Relaxed structures from a DFT study of these cases:
- Ru in place of one Si atom in the top plane of the Si-terminated tetragonal WSi2(112) surface
- Ru in place of one Si atom 0.5 Å below the Si-terminated tetragonal WSi2(112) surface
- Ru in place of one Si atom 2.5 Å below the Si-terminated tetragonal WSi2(112) surface
- Ru in place of one Si atom 4.4 Å below the Si-terminated tetragonal WSi2(112) surface

They can include metastable forms, forms that only their symmetry keeps from distorting, and reference structures, such as a clean host or a free molecule. Many lattices were held, and may come from another functional. Learned potentials proposed many of the starting structures, and made any amorphous part.

A slab (1 Ru, 47 Si and 20 W atoms), relaxed in rev-vdW-DF2 with the first 20 atoms held:
68
Lattice="9.1245 0 0 -4.5622 9.0855 0 0 0 24" pbc="T T F"
Si 2.281 3.577 5.5
Si 6.843 3.577 5.5
Si -2.281 8.12 5.5
Si 2.281 8.12 5.5
Si 0 2.423 6.17
Si 4.562 2.423 6.17
Si 0 6.966 6.17
Si 4.562 6.966 6.17
W 2.281 1.302 6.821
W 6.843 1.302 6.821
W -2.281 5.844 6.821
W 2.281 5.844 6.821
Si 0 0.18 7.473
Si 4.562 0.18 7.473
Si 0 4.723 7.473
Si 4.562 4.723 7.473
Si 2.281 3.569 8.143
Si 6.843 3.569 8.143
Si -2.281 8.111 8.143
Si 2.281 8.111 8.143
W -0.001 2.443 8.818
W 4.562 2.439 8.822
W 0 6.977 8.822
W 4.562 6.979 8.819
Si 2.281 1.303 9.42
Si 6.845 1.299 9.412
Si -2.282 5.84 9.414
Si 2.279 5.838 9.417
Si 0.007 0.16 10.112
Si 4.567 0.153 10.104
Si -0.011 4.699 10.143
Si 4.562 4.693 10.112
W 2.273 3.576 10.781
W 6.845 3.564 10.779
W -2.279 8.107 10.762
W 2.29 8.105 10.763
Si 0.008 6.975 11.45
Si 4.554 2.442 11.458
Si -0.006 2.451 11.46
Si 4.561 6.979 11.451
Si 2.307 1.293 12.095
Si 6.842 1.276 12.07
Si -2.289 5.842 12.096
Si 2.262 5.834 12.103
W 4.562 0.146 12.714
W 0.019 0.17 12.733
W 4.565 4.71 12.748
W -0.01 4.704 12.816
Si 6.728 3.523 13.327
Si 2.306 8.077 13.342
Si 2.272 3.559 13.379
Si -2.27 8.103 13.369
Si 0.146 2.359 14.119
Si 4.596 7.012 14.204
Si 0.028 7.051 14.198
Si 4.615 2.469 14.291
W 6.822 1.181 14.59
W -2.271 5.861 14.638
W 2.328 1.26 14.664
W 2.347 5.822 14.656
Si 0 0.212 15.378
Si 4.587 0.166 15.355
Ru -1.372 3.475 15.417
Si 4.692 4.77 15.422
Si 0.199 5.096 15.627
Si 2.713 3.473 15.842
Si -2.354 8.035 15.918
Si 2.387 8.035 15.861

A slab (1 Ru, 47 Si and 20 W atoms), relaxed in rev-vdW-DF2 with the first 20 atoms held:
68
Lattice="9.1245 0 0 -4.5622 9.0855 0 0 0 24" pbc="T T F"
Si 2.281 3.577 5.5
Si 6.843 3.577 5.5
Si -2.281 8.12 5.5
Si 2.281 8.12 5.5
Si 0 2.423 6.17
Si 4.562 2.423 6.17
Si 0 6.966 6.17
Si 4.562 6.966 6.17
W 2.281 1.302 6.821
W 6.843 1.302 6.821
W -2.281 5.844 6.821
W 2.281 5.844 6.821
Si 0 0.18 7.473
Si 4.562 0.18 7.473
Si 0 4.723 7.473
Si 4.562 4.723 7.473
Si 2.281 3.569 8.143
Si 6.843 3.569 8.143
Si -2.281 8.111 8.143
Si 2.281 8.111 8.143
W -0.001 2.439 8.813
W 4.562 2.439 8.813
W 0 6.979 8.817
W 4.562 6.981 8.819
Si 2.281 1.299 9.416
Si 6.842 1.299 9.416
Si -2.284 5.842 9.421
Si 2.282 5.843 9.42
Si 0.002 0.153 10.109
Si 4.564 0.152 10.107
Si 0.002 4.696 10.118
Si 4.563 4.701 10.115
W 2.279 3.566 10.759
W 6.847 3.566 10.76
W -2.288 8.112 10.762
W 2.29 8.112 10.762
Si -0.001 2.436 11.466
Si 4.562 2.443 11.466
Si 0 6.979 11.47
Si 4.563 7.001 11.496
Si 2.287 1.287 12.077
Si 6.842 1.288 12.078
Si -2.289 5.836 12.11
Si 2.292 5.836 12.109
W 4.564 0.154 12.712
W 0.001 4.691 12.744
W 4.565 4.684 12.724
W 0.002 0.176 12.769
Si 2.267 3.534 13.345
Si 6.86 3.535 13.345
Si -2.252 8.09 13.364
Si 2.255 8.091 13.365
Si 4.565 2.437 14.222
Si 0.002 2.392 14.259
Si 0.003 7.007 14.29
Si 4.566 7.168 14.337
W 2.317 1.238 14.629
W 6.812 1.239 14.631
W 2.3 5.804 14.647
W -2.291 5.801 14.651
Si 0.007 4.732 15.342
Si 4.565 4.784 15.324
Si 4.564 0.167 15.355
Ru 0.005 0.295 15.682
Si 2.451 3.469 15.818
Si 6.682 3.469 15.823
Si -2.663 8.005 15.87
Si 2.672 8.005 15.871

A slab (1 Ru, 47 Si and 20 W atoms), relaxed in rev-vdW-DF2 with the first 20 atoms held:
68
Lattice="9.1245 0 0 -4.5622 9.0855 0 0 0 24" pbc="T T F"
Si 2.281 3.577 5.5
Si 6.843 3.577 5.5
Si -2.281 8.12 5.5
Si 2.281 8.12 5.5
Si 0 2.423 6.17
Si 4.562 2.423 6.17
Si 0 6.966 6.17
Si 4.562 6.966 6.17
W 2.281 1.302 6.821
W 6.843 1.302 6.821
W -2.281 5.844 6.821
W 2.281 5.844 6.821
Si 0 0.18 7.473
Si 4.562 0.18 7.473
Si 0 4.723 7.473
Si 4.562 4.723 7.473
Si 2.281 3.569 8.143
Si 6.843 3.569 8.143
Si -2.281 8.111 8.143
Si 2.281 8.111 8.143
W 0.001 2.441 8.817
W 4.56 2.44 8.814
W -0.003 6.977 8.817
W 4.564 6.978 8.82
Si 2.281 1.301 9.421
Si 6.843 1.299 9.42
Si -2.281 5.84 9.419
Si 2.281 5.844 9.416
Si 0.007 0.155 10.108
Si 4.559 0.157 10.107
Si 0.003 4.696 10.114
Si 4.567 4.693 10.118
W 2.281 3.583 10.776
W 6.844 3.558 10.776
W -2.282 8.1 10.765
W 2.282 8.117 10.764
Si -0.014 2.442 11.468
Si 4.583 2.441 11.47
Si 0.005 6.982 11.452
Si 4.563 6.978 11.453
Si 2.287 1.293 12.083
Si 6.841 1.305 12.118
Si -2.278 5.789 12.112
Si 2.286 5.851 12.097
W 0.018 0.135 12.729
W 4.548 0.134 12.725
W -0.005 4.707 12.742
W 4.578 4.697 12.754
Si -2.278 8.095 13.344
Si 2.283 8.084 13.349
Si 2.301 3.556 13.35
Ru 6.875 3.444 13.595
Si 0.011 2.422 14.175
Si 4.543 2.459 14.216
Si -0.008 7.009 14.234
Si 4.552 7.005 14.225
W 2.284 1.269 14.649
W 6.844 1.212 14.694
W -2.274 5.838 14.664
W 2.286 5.812 14.652
Si 4.52 0.199 15.349
Si -0.023 0.195 15.369
Si -0.084 4.75 15.384
Si 4.462 4.763 15.393
Si 1.902 3.476 15.846
Si -2.447 8.03 15.857
Si 2.122 7.987 15.863
Si 6.376 3.511 16.028

A slab (1 Ru, 47 Si and 20 W atoms), relaxed in rev-vdW-DF2 with the first 20 atoms held:
68
Lattice="9.1245 0 0 -4.5622 9.0855 0 0 0 24" pbc="T T F"
Si 2.281 3.577 5.5
Si 6.843 3.577 5.5
Si -2.281 8.12 5.5
Si 2.281 8.12 5.5
Si 0 2.423 6.17
Si 4.562 2.423 6.17
Si 0 6.966 6.17
Si 4.562 6.966 6.17
W 2.281 1.302 6.821
W 6.843 1.302 6.821
W -2.281 5.844 6.821
W 2.281 5.844 6.821
Si 0 0.18 7.473
Si 4.562 0.18 7.473
Si 0 4.723 7.473
Si 4.562 4.723 7.473
Si 2.281 3.569 8.143
Si 6.843 3.569 8.143
Si -2.281 8.111 8.143
Si 2.281 8.111 8.143
W 4.563 2.444 8.744
W 0 2.443 8.817
W 0 6.979 8.803
W 4.562 6.976 8.814
Si 2.317 1.318 9.424
Si 6.807 1.317 9.424
Si -2.29 5.829 9.411
Si 2.29 5.83 9.411
Si 0.001 0.163 10.095
Si 4.562 0.225 10.14
Si 4.564 4.622 10.144
Si 0 4.678 10.112
W -2.265 8.107 10.746
W 2.263 8.107 10.746
W 2.307 3.568 10.772
W 6.822 3.566 10.766
Si -0.001 6.922 11.388
Si 4.561 7.021 11.419
Si 0 2.428 11.453
Si 2.335 1.284 12.043
Si 6.794 1.283 12.036
Si -2.282 5.853 12.087
Si 2.28 5.854 12.089
Ru 4.576 2.448 12.528
W -0.001 0.169 12.726
W 0 4.682 12.725
W -0.001 9.042 12.747
W 4.56 4.925 12.798
Si 2.32 3.561 13.341
Si 6.804 3.564 13.343
Si -2.29 8.079 13.358
Si 2.287 8.08 13.36
Si -0.003 2.458 14.159
Si -0.003 6.926 14.183
Si 4.558 7.097 14.294
W 2.308 1.269 14.642
W 6.808 1.272 14.63
W -2.306 5.792 14.671
W 2.3 5.794 14.673
Si 4.561 2.481 14.93
Si -0.005 4.727 15.333
Si 4.555 0.048 15.357
Si -0.009 0.224 15.354
Si 4.559 4.825 15.43
Si 2.13 3.466 15.881
Si 6.985 3.462 15.899
Si -2.336 8.014 15.905
Si 2.255 8.019 15.916
